Relaxed point defects in Ca2Bi10O17 (P1)

Each is one defect in a periodic cell, named by the atoms that it adds and removes. Nearby atoms may have rearranged, and its site needn't be the most stable one. Unless it was free, the lattice is the bulk crystal's, which may come from another functional.

Po in place of one Bi atom (Bi29Ca6O51Po, atomic moments summing to 0.7 μB), relaxed in HSE06:
87
Lattice="9.9387 -5.7323 0.0359 2.6746 6.1172 9.3609 0.6345 -8.1273 9.5864" pbc="T T T"
O 7.115 -4.327 0.765
O 1.694 -1.271 0.929
O 9.752 -5.039 2.304
Bi 7.564 -4.265 2.804
Bi 3.608 -4.219 3.018
Bi 1.565 -0.988 3.029
O 5.806 -3.034 3.22
Bi 5.35 -1.027 3.263
O 3.445 -1.748 3.72
O 9.029 -8.034 6.146
Bi 5.567 -6.076 6.138
O 6.468 -1.417 6.082
Bi 0.904 -3.349 6.201
Bi 8.294 -2.47 6.152
O 8.768 -0.253 6.238
O 3.832 2.666 6.211
Po 2.791 0.634 6.386
O 6.643 -4.071 6.528
O 1.325 -1.075 6.498
Bi 2.079 4.096 6.502
Bi 4.828 -2.716 6.629
Bi 6.939 0.791 6.604
Bi 7.376 -9.315 6.683
Bi 9.324 -5.829 6.724
Bi 2.269 -6.742 6.803
O 10.834 -4.089 6.931
O 3.946 -5.257 7.254
O 4.2 -0.587 7.299
O 6.796 -7.098 7.415
O 1.301 -3.582 8.225
O 8.595 -2.571 8.221
O 2.484 3.841 8.498
O 6.733 0.588 8.621
O 7.702 -9.447 8.696
O 5.161 -2.859 8.657
O 2.08 -7.049 8.803
O 9.221 -5.957 8.76
Ca 10.733 -3.313 9.286
Bi 7.239 -3.759 9.446
Bi 4.558 2.893 9.431
Ca 6.112 -10.958 9.458
Bi 9.794 -10.4 9.493
Ca 3.547 -4.303 9.512
Ca 4.957 -0.744 9.52
Ca 12.242 0.206 9.506
Ca 7.481 -7.356 9.662
Bi 8.628 -0.22 9.735
Bi 3.988 -7.867 9.849
Bi 11.2 -6.852 9.774
O 2.425 0.872 10.095
O 5.249 -5.929 10.222
O 9.592 -8.467 10.43
O 7.012 -1.815 10.385
O 6.432 2.696 10.524
O 1.68 -4.885 10.6
O 3.141 -2.086 10.587
O 10.519 -1.25 10.603
O 9.063 -3.884 10.663
O 5.852 -8.904 10.788
O 5.086 0.142 11.665
O 7.734 -6.507 11.835
O 10.597 -6.416 11.828
O 7.98 0.249 11.777
O 3.336 -7.363 11.88
O 4.049 2.723 11.983
Bi 2.917 0.917 12.138
O 3.834 -4.419 12.203
O 6.728 -3.927 12.244
O 9.342 -10.59 12.278
Bi 5.584 -5.743 12.29
Bi 9.5 -8.223 12.53
Bi 1.623 -5.659 12.469
Bi 8.931 -4.736 12.493
Bi 6.875 -1.564 12.475
O 11.128 -3.549 12.631
Bi 3.402 -2.453 12.622
Bi 10.707 -1.541 12.661
O 11.447 -8.868 13.221
O 8.795 -2.174 13.227
O 4.402 -2.806 15.539
Bi 10.903 -6.586 15.575
Bi 6.185 -3.936 15.627
O 6.733 -1.736 15.775
O 11.884 -4.53 15.924
O 9.231 -5.764 16.594
O 12.061 -7.581 16.942
O 6.585 -4.172 17.669

Po in place of one Bi atom (Bi29Ca6O51Po, charge -1), relaxed in HSE06:
87
Lattice="9.9387 -5.7323 0.0359 2.6746 6.1172 9.3609 0.6345 -8.1273 9.5864" pbc="T T T"
O 7.169 -4.346 0.765
O 1.688 -1.262 0.957
O 9.773 -5.049 2.325
Bi 7.58 -4.269 2.807
Bi 3.602 -4.212 3.01
O 5.809 -3.033 3.138
Bi 1.579 -0.95 3.067
Bi 5.347 -1.03 3.26
O 3.454 -1.801 3.664
O 6.533 -1.434 6.004
O 9.005 -8.08 6.109
Bi 5.581 -6.079 6.181
Bi 0.907 -3.325 6.225
Bi 8.408 -2.513 6.182
O 3.899 2.718 6.24
O 8.823 -0.251 6.28
O 6.774 -4.103 6.607
Bi 4.895 -2.685 6.596
O 1.27 -1.089 6.622
Po 2.744 0.633 6.582
Bi 6.953 0.738 6.582
Bi 7.383 -9.361 6.699
Bi 9.266 -5.817 6.72
Bi 2.267 -6.737 6.804
O 10.519 -3.964 6.784
O 3.955 -5.271 7.294
O 4.249 -0.681 7.258
O 6.766 -7.147 7.462
O 1.32 -3.601 8.247
O 8.566 -2.482 8.276
O 2.466 3.842 8.488
O 5.192 -2.865 8.64
O 6.721 0.528 8.595
O 7.731 -9.464 8.717
O 2.064 -7.064 8.803
O 9.202 -5.906 8.777
Ca 10.711 -3.341 9.225
Bi 7.236 -3.76 9.43
Bi 4.538 2.911 9.423
Ca 6.137 -10.966 9.491
Bi 9.816 -10.415 9.523
Ca 3.541 -4.287 9.469
Ca 4.947 -0.754 9.512
Ca 12.22 0.198 9.517
Ca 7.488 -7.366 9.673
Bi 8.614 -0.262 9.74
Bi 11.19 -6.828 9.77
Bi 3.98 -7.859 9.855
O 2.41 0.871 10.147
O 5.229 -5.904 10.244
O 9.598 -8.468 10.44
O 7 -1.817 10.406
O 6.425 2.643 10.493
O 1.717 -4.895 10.62
O 3.139 -2.106 10.568
O 10.517 -1.277 10.599
O 9.071 -3.864 10.676
O 5.849 -8.894 10.781
O 5.079 0.12 11.679
O 7.738 -6.515 11.839
O 10.594 -6.42 11.839
O 7.99 0.234 11.795
O 3.352 -7.36 11.901
O 4.049 2.716 11.999
Bi 2.918 0.922 12.176
O 9.358 -10.593 12.268
Bi 5.58 -5.744 12.311
O 3.833 -4.416 12.297
O 6.722 -3.929 12.263
Bi 9.496 -8.217 12.536
Bi 1.638 -5.646 12.501
Bi 8.925 -4.725 12.498
Bi 6.869 -1.557 12.494
Bi 3.395 -2.434 12.616
O 11.121 -3.562 12.677
Bi 10.706 -1.552 12.666
O 11.445 -8.86 13.223
O 8.794 -2.178 13.242
O 4.438 -2.781 15.509
Bi 10.907 -6.595 15.583
Bi 6.215 -3.943 15.643
O 6.744 -1.71 15.772
O 11.905 -4.547 15.958
Bi 2.764 -4.034 16.059
O 9.246 -5.77 16.624
O 12.11 -7.58 16.919
O 6.587 -4.128 17.702

Sn in place of one Bi atom (Bi29Ca6O51Sn, charge -1), loosely relaxed in r2SCAN+rVV10:
87
Lattice="9.9387 -5.7323 0.0359 2.6746 6.1172 9.3609 0.6345 -8.1273 9.5864" pbc="T T T"
O 7.175 -4.356 0.72
O 1.706 -1.253 0.908
O 9.756 -5.047 2.316
Bi 7.574 -4.287 2.786
Bi 3.631 -4.159 3.042
Bi 1.581 -0.963 3.039
O 5.823 -3.006 3.09
Bi 5.364 -0.988 3.226
O 3.483 -1.799 3.675
O 6.348 -1.361 6.009
Sn 2.947 0.597 6.046
O 8.991 -8.02 6.13
Bi 5.552 -6.044 6.14
Bi 8.164 -2.474 6.09
Bi 0.884 -3.377 6.154
O 8.655 -0.252 6.234
O 1.422 -1.214 6.376
O 6.522 -3.998 6.512
O 3.938 2.655 6.471
Bi 4.657 -2.555 6.641
Bi 6.836 0.848 6.621
Bi 2.1 3.939 6.553
Bi 7.344 -9.311 6.711
Bi 9.606 -5.763 6.719
Bi 2.185 -6.723 6.755
O 3.87 -5.22 7.188
O 11.258 -4.304 7.167
O 4.099 -0.435 7.37
O 6.667 -7.118 7.509
O 8.634 -2.657 8.146
O 1.332 -3.605 8.215
O 5.102 -2.792 8.648
O 2.479 3.85 8.58
O 7.754 -9.465 8.73
O 9.33 -6.009 8.746
O 6.692 0.617 8.654
O 2.007 -6.958 8.793
Bi 4.562 2.904 9.34
Ca 3.486 -4.295 9.4
Bi 7.184 -3.757 9.411
Ca 10.794 -3.38 9.355
Ca 6.125 -10.953 9.486
Bi 9.835 -10.436 9.523
Ca 12.215 0.218 9.516
Ca 7.541 -7.355 9.637
Ca 4.889 -0.682 9.551
Bi 8.651 -0.242 9.676
Bi 3.973 -7.83 9.805
Bi 11.275 -6.892 9.772
O 2.535 0.832 10.146
O 5.175 -5.811 10.213
O 6.999 -1.794 10.328
O 9.634 -8.461 10.423
O 6.421 2.719 10.522
O 9.028 -3.898 10.624
O 10.513 -1.254 10.606
O 5.839 -8.835 10.731
O 1.741 -4.831 10.683
O 3.198 -2.179 10.657
O 5.102 0.125 11.724
O 8.033 0.238 11.739
O 7.744 -6.526 11.805
O 10.633 -6.409 11.835
O 3.361 -7.325 11.859
O 4.059 2.732 12.095
O 9.33 -10.577 12.25
O 6.688 -3.917 12.16
Bi 2.947 0.9 12.212
Bi 5.558 -5.763 12.287
Bi 6.856 -1.546 12.441
Bi 9.478 -8.213 12.535
Bi 8.927 -4.717 12.483
Bi 1.645 -5.641 12.551
O 3.802 -4.476 12.606
O 11.103 -3.564 12.552
Bi 3.389 -2.453 12.735
Bi 10.706 -1.539 12.684
O 8.786 -2.212 13.235
O 11.413 -8.864 13.325
O 4.348 -2.833 15.547
Bi 10.849 -6.636 15.59
Bi 6.178 -3.93 15.611
O 6.67 -1.701 15.736
O 11.831 -4.568 15.939
O 9.181 -5.762 16.625
O 11.98 -7.674 16.964
O 6.649 -4.102 17.671

Sn in place of one Bi atom (Bi29Ca6O51Sn, charge +1), loosely relaxed in r2SCAN+rVV10:
87
Lattice="9.9387 -5.7323 0.0359 2.6746 6.1172 9.3609 0.6345 -8.1273 9.5864" pbc="T T T"
O 7.362 -4.412 0.611
O 1.595 -1.33 1.021
O 9.71 -5.075 2.433
O 5.752 -2.962 2.438
Bi 7.544 -4.279 2.694
Bi 3.707 -4.211 2.93
Bi 5.463 -1.008 3.106
Bi 1.596 -1.041 3.15
O 1.433 -3.48 3.52
O 3.589 -1.677 3.743
O 9.002 -8.033 6.015
Bi 8.054 -2.458 6.036
O 6.208 -1.366 5.97
O 1.381 -1.074 6.019
Bi 5.512 -6.083 6.099
O 8.604 -0.229 6.056
Bi 0.92 -3.337 6.167
Bi 2.961 0.664 6.306
O 6.429 -4.031 6.393
Bi 6.805 0.866 6.546
Bi 1.875 4.155 6.626
Bi 9.504 -5.825 6.671
Bi 4.588 -2.655 6.654
Bi 7.368 -9.291 6.764
O 3.825 -5.267 7.192
O 4.312 2.376 7.187
O 11.178 -4.376 7.366
O 6.7 -7.079 7.46
O 3.815 -0.682 7.592
O 8.546 -2.591 8.069
O 1.365 -3.33 8.368
O 6.708 0.49 8.543
O 9.345 -6.483 8.585
O 5.12 -2.813 8.65
O 2.565 3.911 8.584
O 1.815 -6.903 8.726
O 7.72 -9.499 8.795
Sn 4.418 3.069 9.193
Ca 3.488 -4.264 9.435
Bi 7.149 -3.771 9.382
Ca 10.972 -3.351 9.55
Bi 8.677 -0.289 9.538
Ca 6.022 -10.943 9.59
Bi 9.845 -10.444 9.604
Ca 7.474 -7.37 9.641
Ca 4.971 -0.659 9.582
Ca 12.159 0.273 9.598
Bi 11.219 -7.098 9.65
Bi 3.824 -7.777 9.895
O 3.292 1.515 10.008
O 5.117 -5.811 10.247
O 7.102 -1.807 10.291
O 9.077 -4.177 10.394
O 6.04 2.56 10.351
O 9.714 -8.445 10.466
O 10.496 -1.23 10.548
O 5.679 -8.733 10.668
O 1.791 -4.926 10.73
O 3.2 -2.203 10.701
O 8.053 0.273 11.617
O 7.758 -6.59 11.835
O 5.204 0.058 11.84
O 10.64 -6.411 11.853
O 6.706 -3.913 11.946
O 3.274 -7.308 12.019
O 9.308 -10.556 12.086
O 11.194 -3.547 12.05
Bi 3.096 0.951 12.085
Bi 5.598 -5.712 12.286
Bi 9.054 -4.817 12.333
Bi 6.97 -1.586 12.405
Bi 9.528 -8.21 12.596
Bi 1.656 -5.704 12.605
Bi 10.815 -1.574 12.603
O 3.814 -4.502 12.77
Bi 3.427 -2.463 12.776
O 8.915 -2.227 13.181
O 11.457 -8.802 13.487
Bi 10.781 -6.588 15.571
O 4.28 -2.964 15.623
O 6.626 -1.759 15.746
Bi 6.176 -3.924 15.772
O 11.86 -4.562 15.937
Bi 4.849 -0.604 16.086
O 9.115 -5.749 16.614
O 11.793 -7.798 16.988
O 6.566 -3.892 17.824

Sn in place of one Bi atom (Bi29Ca6O51Sn, atomic moments summing to 0.7 μB), loosely relaxed in r2SCAN+rVV10:
87
Lattice="9.9387 -5.7323 0.0359 2.6746 6.1172 9.3609 0.6345 -8.1273 9.5864" pbc="T T T"
O 7.114 -4.32 0.715
O 1.739 -1.263 0.921
O 9.761 -5.055 2.29
Bi 7.58 -4.275 2.767
Bi 1.587 -0.992 3.046
Bi 3.653 -4.188 3.071
O 5.833 -3.029 3.267
Bi 5.402 -1.001 3.261
O 3.494 -1.716 3.774
Bi 8.148 -2.435 6.048
O 9.011 -7.99 6.114
Bi 5.55 -6.03 6.121
Bi 0.887 -3.371 6.149
O 6.323 -1.345 6.068
O 1.384 -1.086 6.225
O 8.658 -0.235 6.212
Sn 2.835 0.599 6.259
O 3.781 2.514 6.262
O 6.523 -4.003 6.534
Bi 4.655 -2.604 6.636
Bi 6.859 0.888 6.609
Bi 2.027 3.951 6.564
Bi 7.34 -9.268 6.683
Bi 9.48 -5.757 6.7
O 3.878 -5.264 7.217
O 11.153 -4.262 7.178
O 4.018 -0.491 7.412
O 6.722 -7.079 7.454
O 8.63 -2.639 8.1
O 1.309 -3.543 8.203
O 5.098 -2.795 8.643
O 6.657 0.666 8.643
O 2.514 3.804 8.562
O 7.727 -9.427 8.7
O 9.308 -6.015 8.729
O 2.057 -7.04 8.791
Bi 7.181 -3.752 9.311
Ca 6.112 -10.932 9.443
Ca 10.801 -3.37 9.446
Bi 4.598 2.869 9.431
Bi 9.794 -10.407 9.527
Ca 3.548 -4.314 9.48
Ca 12.25 0.193 9.496
Ca 4.894 -0.692 9.57
Ca 7.516 -7.323 9.651
Bi 11.283 -6.905 9.744
Bi 8.622 -0.202 9.69
Bi 3.998 -7.861 9.824
O 2.6 0.814 10.108
O 5.287 -5.861 10.215
O 6.981 -1.824 10.339
O 9.633 -8.431 10.401
O 1.717 -4.866 10.611
O 8.958 -3.907 10.613
O 3.191 -2.155 10.638
O 10.495 -1.199 10.564
O 6.473 2.736 10.572
O 5.863 -8.877 10.764
O 5.114 0.135 11.738
O 7.771 -6.519 11.848
O 10.677 -6.412 11.813
O 8.024 0.256 11.755
O 3.352 -7.321 11.87
O 9.315 -10.566 12.13
O 4.095 2.736 12.053
Bi 2.952 0.901 12.181
Bi 5.591 -5.781 12.306
O 3.816 -4.482 12.331
O 11.13 -3.514 12.32
O 6.715 -3.934 12.432
Bi 9.51 -8.193 12.513
Bi 1.671 -5.659 12.485
Bi 8.946 -4.694 12.486
Bi 6.885 -1.573 12.455
Bi 10.736 -1.513 12.63
Bi 3.417 -2.489 12.697
O 8.836 -2.195 13.226
O 11.447 -8.892 13.3
Bi 10.871 -6.617 15.569
Bi 6.186 -3.944 15.591
O 4.338 -2.904 15.568
O 6.686 -1.757 15.691
O 11.839 -4.529 15.862
Bi 4.882 -0.65 16.129
O 9.199 -5.75 16.598
O 11.998 -7.645 16.957
O 6.618 -4.156 17.659

Sn in place of one Bi atom (Bi29Ca6O51Sn, charge +1), relaxed in HSE06:
87
Lattice="9.9387 -5.7323 0.0359 2.6746 6.1172 9.3609 0.6345 -8.1273 9.5864" pbc="T T T"
O 7.309 -4.408 0.628
O 1.602 -1.356 1.04
O 9.691 -5.041 2.396
O 5.758 -2.932 2.465
Bi 7.558 -4.242 2.686
Bi 3.699 -4.223 2.893
Bi 5.445 -0.995 3.105
Bi 1.61 -1.072 3.153
O 1.497 -3.458 3.429
O 3.584 -1.638 3.746
Bi 8.051 -2.478 6.038
O 6.222 -1.395 5.986
O 9.002 -8.045 6.083
Bi 5.496 -6.075 6.118
O 1.385 -1.124 6.128
O 8.62 -0.261 6.067
Bi 0.913 -3.332 6.225
O 6.432 -4.051 6.4
Bi 2.988 0.678 6.365
Bi 6.844 0.83 6.557
Bi 9.537 -5.819 6.703
Bi 4.612 -2.654 6.671
Bi 11.79 -1.522 6.662
Bi 7.356 -9.274 6.782
O 3.81 -5.304 7.21
O 4.334 2.327 7.224
O 11.199 -4.425 7.428
O 6.645 -7.105 7.46
O 3.859 -0.69 7.591
O 8.551 -2.629 8.048
O 1.315 -3.323 8.353
O 6.745 0.437 8.536
O 9.311 -6.455 8.61
O 2.564 3.927 8.552
O 1.824 -6.981 8.701
O 5.148 -2.83 8.651
O 7.688 -9.477 8.803
Sn 4.423 3.068 9.19
Bi 7.192 -3.763 9.379
Ca 3.519 -4.257 9.465
Ca 6.018 -10.93 9.6
Bi 9.825 -10.437 9.625
Ca 7.429 -7.356 9.632
Ca 10.98 -3.32 9.56
Ca 5.003 -0.679 9.571
Bi 8.685 -0.27 9.579
Ca 12.166 0.271 9.596
Bi 11.188 -7.087 9.66
Bi 3.815 -7.777 9.912
O 3.275 1.546 10.02
O 5.119 -5.834 10.252
O 7.126 -1.825 10.302
O 6.057 2.539 10.315
O 9.097 -4.129 10.411
O 9.732 -8.455 10.476
O 10.512 -1.219 10.57
O 5.653 -8.73 10.686
O 1.784 -4.969 10.669
O 3.175 -2.189 10.674
O 8.04 0.256 11.616
O 7.749 -6.555 11.803
O 10.606 -6.413 11.841
O 5.198 0.075 11.811
O 9.308 -10.547 12.033
O 3.242 -7.323 12.005
O 6.723 -3.913 11.968
O 11.213 -3.519 12.097
Bi 3.114 0.992 12.076
Bi 5.611 -5.688 12.275
Bi 9.047 -4.827 12.315
Bi 6.984 -1.595 12.403
Bi 1.67 -5.721 12.546
Bi 9.541 -8.211 12.586
O 3.82 -4.469 12.644
Bi 10.801 -1.561 12.61
Bi 3.409 -2.449 12.727
O 8.908 -2.193 13.175
O 11.454 -8.809 13.4
Bi 10.773 -6.532 15.584
O 4.272 -3.006 15.595
O 6.6 -1.784 15.712
Bi 6.173 -3.925 15.778
O 11.821 -4.574 15.983
Bi 4.848 -0.62 16.087
O 9.105 -5.766 16.633
O 11.816 -7.739 16.961
O 6.537 -3.875 17.818

Sn in place of one Bi atom (Bi29Ca6O51Sn, atomic moments summing to 0.8 μB), relaxed in HSE06:
87
Lattice="9.9387 -5.7323 0.0359 2.6746 6.1172 9.3609 0.6345 -8.1273 9.5864" pbc="T T T"
O 7.291 -4.467 0.69
O 1.649 -1.263 0.946
O 9.717 -5.026 2.364
O 5.804 -2.941 2.52
Bi 7.571 -4.265 2.754
Bi 3.549 -4.159 2.952
Bi 1.591 -1.002 3.036
Bi 5.441 -0.999 3.102
O 3.549 -1.659 3.679
O 6.343 -1.369 6.016
Bi 2.934 0.606 6.046
Bi 8.153 -2.468 6.096
O 8.651 -0.245 6.126
O 9.001 -8.045 6.234
Bi 5.537 -6.075 6.162
Bi 0.884 -3.379 6.189
O 1.389 -1.184 6.26
O 3.869 2.662 6.312
O 6.474 -3.999 6.418
Bi 2.064 4.007 6.525
Bi 6.89 0.849 6.642
Bi 9.542 -5.824 6.723
Bi 4.702 -2.603 6.656
Bi 7.367 -9.35 6.788
Bi 2.201 -6.689 6.758
O 3.88 -5.238 7.224
O 11.223 -4.321 7.156
O 4.098 -0.405 7.396
O 6.68 -7.106 7.509
O 8.609 -2.677 8.133
O 1.345 -3.54 8.247
O 2.589 3.825 8.538
O 6.829 0.485 8.635
O 9.36 -6.074 8.734
O 5.129 -2.75 8.65
O 7.72 -9.494 8.801
O 1.893 -6.931 8.751
Sn 4.513 3.119 9.217
Ca 3.498 -4.215 9.438
Ca 10.867 -3.399 9.382
Bi 9.88 -10.407 9.513
Bi 7.208 -3.743 9.456
Ca 12.184 0.234 9.547
Ca 6.117 -10.991 9.635
Ca 7.561 -7.358 9.63
Ca 4.932 -0.593 9.562
Bi 8.726 -0.31 9.669
Bi 11.285 -6.891 9.812
Bi 3.908 -7.717 9.853
O 5.104 -5.792 10.242
O 2.59 0.876 10.198
O 7.039 -1.808 10.346
O 9.693 -8.455 10.448
O 6.155 2.634 10.383
O 9.068 -3.934 10.597
O 10.606 -1.339 10.626
O 5.723 -8.727 10.675
O 1.759 -4.865 10.689
O 3.203 -2.152 10.681
O 8.08 0.206 11.699
O 7.732 -6.528 11.785
O 10.628 -6.39 11.837
O 5.134 0.135 11.783
O 3.292 -7.304 11.906
O 6.714 -3.934 12.109
O 9.347 -10.564 12.31
Bi 5.578 -5.728 12.282
Bi 2.935 0.893 12.257
Bi 6.922 -1.52 12.433
Bi 1.62 -5.651 12.546
Bi 8.928 -4.745 12.451
O 4.083 2.709 12.45
Bi 9.534 -8.211 12.554
O 3.834 -4.455 12.618
O 11.125 -3.587 12.614
Bi 3.428 -2.446 12.739
Bi 10.722 -1.573 12.69
O 8.81 -2.241 13.199
O 11.454 -8.824 13.326
O 4.299 -2.808 15.54
Bi 10.858 -6.647 15.643
Bi 6.127 -3.884 15.564
O 6.639 -1.706 15.749
O 11.851 -4.578 16.032
O 9.201 -5.797 16.672
O 11.881 -7.794 17.008
O 6.53 -4.085 17.6

Sn in place of one Bi atom (Bi29Ca6O51Sn, charge -1), relaxed in HSE06:
87
Lattice="9.9387 -5.7323 0.0359 2.6746 6.1172 9.3609 0.6345 -8.1273 9.5864" pbc="T T T"
O 7.114 -4.318 0.784
O 1.686 -1.347 0.927
O 9.734 -5.042 2.305
Bi 7.55 -4.297 2.829
Bi 1.567 -1.024 2.995
Bi 3.57 -4.171 3.062
O 5.845 -3.006 3.252
Bi 5.379 -1.009 3.262
O 3.472 -1.682 3.788
Bi 2.895 0.592 6.037
Bi 8.172 -2.457 6.133
O 3.797 2.692 6.119
O 8.974 -8.019 6.169
Bi 5.531 -6.045 6.159
Bi 0.862 -3.358 6.154
O 6.371 -1.367 6.164
O 8.691 -0.244 6.177
O 1.354 -1.178 6.345
Bi 2.051 4.051 6.502
O 6.523 -4.01 6.563
Bi 6.919 0.851 6.641
Bi 7.315 -9.294 6.698
Bi 9.499 -5.803 6.725
Bi 4.719 -2.639 6.715
Bi 2.219 -6.72 6.802
O 11.183 -4.303 7.128
O 3.897 -5.228 7.251
O 4.082 -0.403 7.389
O 6.657 -7.14 7.471
O 1.276 -3.584 8.205
O 8.651 -2.646 8.168
O 2.475 3.871 8.471
O 7.671 -9.463 8.707
O 9.239 -6.019 8.73
O 5.095 -2.76 8.72
O 6.846 0.606 8.663
O 2.083 -7.072 8.797
Ca 10.849 -3.333 9.348
Sn 4.616 2.876 9.307
Bi 9.771 -10.394 9.429
Ca 6.071 -10.988 9.494
Bi 7.24 -3.731 9.454
Ca 4.922 -0.566 9.544
Ca 12.273 0.179 9.505
Ca 3.531 -4.293 9.562
Ca 7.477 -7.364 9.651
Bi 8.699 -0.238 9.727
Bi 3.977 -7.916 9.848
Bi 11.212 -6.844 9.824
O 5.237 -5.949 10.197
O 2.385 0.817 10.232
O 7.05 -1.78 10.349
O 9.563 -8.505 10.453
O 1.634 -4.902 10.596
O 9.079 -3.916 10.63
O 3.131 -2.061 10.634
O 6.37 2.758 10.585
O 10.591 -1.285 10.65
O 5.86 -8.915 10.79
O 5.09 0.15 11.746
O 7.715 -6.518 11.822
O 8.039 0.226 11.755
O 3.354 -7.383 11.867
O 10.552 -6.436 11.865
O 3.831 -4.411 12.14
O 6.717 -3.924 12.14
Bi 5.576 -5.744 12.253
Bi 2.917 0.884 12.257
O 9.357 -10.627 12.429
Bi 6.9 -1.536 12.446
O 4.049 2.69 12.437
Bi 1.585 -5.666 12.467
Bi 8.914 -4.746 12.475
Bi 9.489 -8.255 12.55
O 11.11 -3.588 12.667
Bi 3.413 -2.465 12.652
Bi 10.73 -1.566 12.709
O 11.45 -8.881 13.22
O 8.802 -2.196 13.222
Bi 10.886 -6.577 15.574
Bi 6.144 -3.913 15.594
O 4.341 -2.795 15.551
O 6.661 -1.689 15.681
O 11.814 -4.541 15.948
O 9.21 -5.761 16.596
O 11.997 -7.579 16.962
O 6.6 -4.152 17.615

Ge in place of one Bi atom (Bi29Ca6GeO51, charge -1), loosely relaxed in r2SCAN+rVV10:
87
Lattice="9.9387 -5.7323 0.0359 2.6746 6.1172 9.3609 0.6345 -8.1273 9.5864" pbc="T T T"
O 7.167 -4.349 0.71
O 1.649 -1.248 0.915
O 9.726 -5.017 2.342
Bi 7.561 -4.273 2.78
Bi 3.602 -4.154 3.028
O 5.79 -2.989 3.017
Bi 1.557 -0.99 3.041
Bi 5.389 -0.979 3.221
O 3.491 -1.668 3.783
O 6.383 -1.402 6.036
O 8.957 -8.049 6.137
Bi 5.532 -6.085 6.11
Bi 0.867 -3.396 6.106
Bi 8.273 -2.43 6.105
O 1.372 -1.216 6.106
Bi 2.982 0.685 6.141
O 8.697 -0.255 6.316
O 6.562 -4.065 6.49
Bi 4.728 -2.687 6.607
Bi 6.82 0.841 6.601
Bi 7.295 -9.339 6.715
Bi 9.552 -5.815 6.679
O 4.401 2.298 6.762
O 3.847 -5.248 7.145
O 11.25 -4.536 7.376
O 4.027 -0.582 7.405
O 6.565 -7.195 7.509
O 1.315 -3.55 8.194
O 8.654 -2.659 8.163
O 2.5 3.958 8.405
O 5.123 -2.846 8.635
O 6.674 0.629 8.641
O 7.723 -9.499 8.73
O 9.265 -6.168 8.686
O 2.006 -6.921 8.786
Bi 4.504 2.926 9.175
Ca 10.835 -3.264 9.288
Ca 3.463 -4.297 9.378
Bi 7.204 -3.782 9.421
Ca 6.087 -10.957 9.532
Bi 9.835 -10.409 9.494
Ca 7.493 -7.387 9.617
Ca 4.905 -0.723 9.552
Ca 12.236 0.256 9.556
Bi 11.251 -6.833 9.748
Bi 8.643 -0.237 9.66
Bi 3.932 -7.832 9.835
O 2.556 0.913 10.145
O 5.155 -5.818 10.196
O 7.013 -1.796 10.3
O 9.637 -8.443 10.4
O 6.319 2.738 10.514
O 9.101 -3.934 10.563
O 3.193 -2.154 10.646
O 10.546 -1.233 10.593
O 5.813 -8.834 10.733
O 1.733 -4.843 10.674
O 5.1 0.14 11.722
O 8.03 0.232 11.722
O 7.736 -6.519 11.759
O 10.615 -6.376 11.814
O 3.358 -7.319 11.915
O 6.71 -3.911 12.05
Bi 5.581 -5.742 12.249
Bi 2.938 0.895 12.214
O 9.309 -10.554 12.252
Bi 8.96 -4.717 12.432
Bi 6.859 -1.553 12.419
O 4.053 2.734 12.38
Bi 9.463 -8.204 12.497
Bi 1.626 -5.596 12.564
O 3.817 -4.47 12.588
O 11.107 -3.557 12.569
Bi 3.37 -2.46 12.719
Bi 10.704 -1.531 12.677
O 11.387 -8.873 13.206
O 8.787 -2.219 13.203
Bi 10.813 -6.614 15.564
Bi 6.101 -3.963 15.62
O 6.589 -1.721 15.595
O 4.248 -2.931 15.693
O 11.792 -4.599 15.922
Bi 4.82 -0.629 16.103
Ge 2.583 -3.685 16.306
O 9.158 -5.745 16.607
O 12.026 -7.589 16.962
O 6.647 -3.995 17.672

Ge in place of one Bi atom (Bi29Ca6GeO51, charge +1), loosely relaxed in r2SCAN+rVV10:
87
Lattice="9.9387 -5.7323 0.0359 2.6746 6.1172 9.3609 0.6345 -8.1273 9.5864" pbc="T T T"
O 7.116 -4.291 0.678
O 1.767 -1.283 0.936
O 9.766 -5.068 2.269
Bi 7.593 -4.276 2.726
Bi 3.718 -4.168 3.093
Bi 1.59 -1.03 3.097
Bi 5.413 -0.963 3.245
O 5.889 -2.985 3.291
O 3.525 -1.716 3.77
O 1.481 -0.572 5.799
Bi 7.99 -2.382 5.986
O 3.391 2.025 5.998
O 9.213 -7.901 6.15
Bi 5.548 -5.971 6.052
O 6.179 -1.251 6.07
O 8.562 -0.178 6.127
Bi 0.939 -3.481 6.186
O 6.379 -3.954 6.443
Bi 7.466 -9.185 6.645
Bi 4.541 -2.541 6.619
Bi 6.797 0.98 6.605
Bi 2 3.824 6.567
Bi 9.426 -5.695 6.733
Ge 2.594 0.586 6.685
O 3.817 -5.291 7.14
O 6.837 -6.974 7.339
O 3.729 -0.487 7.507
O 11.131 -4.37 7.558
O 8.49 -2.582 8.014
O 1.382 -3.553 8.23
O 2.596 3.732 8.534
O 5.034 -2.743 8.606
O 6.597 0.671 8.626
O 7.777 -9.406 8.657
O 9.348 -6.235 8.698
O 2.014 -7.001 8.797
Bi 7.135 -3.695 9.298
Ca 6.149 -10.887 9.403
Ca 3.516 -4.305 9.422
Ca 12.279 0.136 9.476
Bi 4.673 2.848 9.48
Bi 9.843 -10.436 9.626
Ca 7.529 -7.323 9.634
Ca 4.841 -0.672 9.609
Ca 10.956 -3.348 9.674
Bi 8.613 -0.17 9.655
Bi 11.314 -6.926 9.769
Bi 3.98 -7.833 9.889
O 5.205 -5.841 10.245
O 2.744 0.751 10.162
O 6.97 -1.787 10.322
O 9.68 -8.439 10.417
O 8.956 -3.942 10.505
O 10.486 -1.136 10.548
O 6.559 2.733 10.583
O 5.863 -8.846 10.734
O 1.777 -4.887 10.668
O 3.211 -2.221 10.699
O 8.051 0.263 11.736
O 7.787 -6.515 11.826
O 10.685 -6.398 11.824
O 5.155 0.109 11.81
O 3.35 -7.333 11.947
O 9.331 -10.571 12.058
O 11.204 -3.459 12.118
O 4.183 2.704 12.079
Bi 3.012 0.897 12.23
Bi 5.583 -5.762 12.331
O 6.714 -3.918 12.338
Bi 8.945 -4.694 12.405
Bi 6.889 -1.542 12.433
Bi 9.51 -8.186 12.519
Bi 1.685 -5.71 12.534
O 3.792 -4.522 12.547
Bi 10.746 -1.495 12.605
Bi 3.414 -2.507 12.762
O 8.861 -2.205 13.191
O 11.426 -8.84 13.4
Bi 10.828 -6.716 15.558
Bi 6.321 -3.871 15.579
O 4.367 -3.097 15.63
O 11.949 -4.495 15.759
O 6.72 -1.795 15.768
Bi 4.868 -0.703 16.141
O 9.203 -5.722 16.57
O 11.938 -7.765 16.946
O 6.671 -4.236 17.617
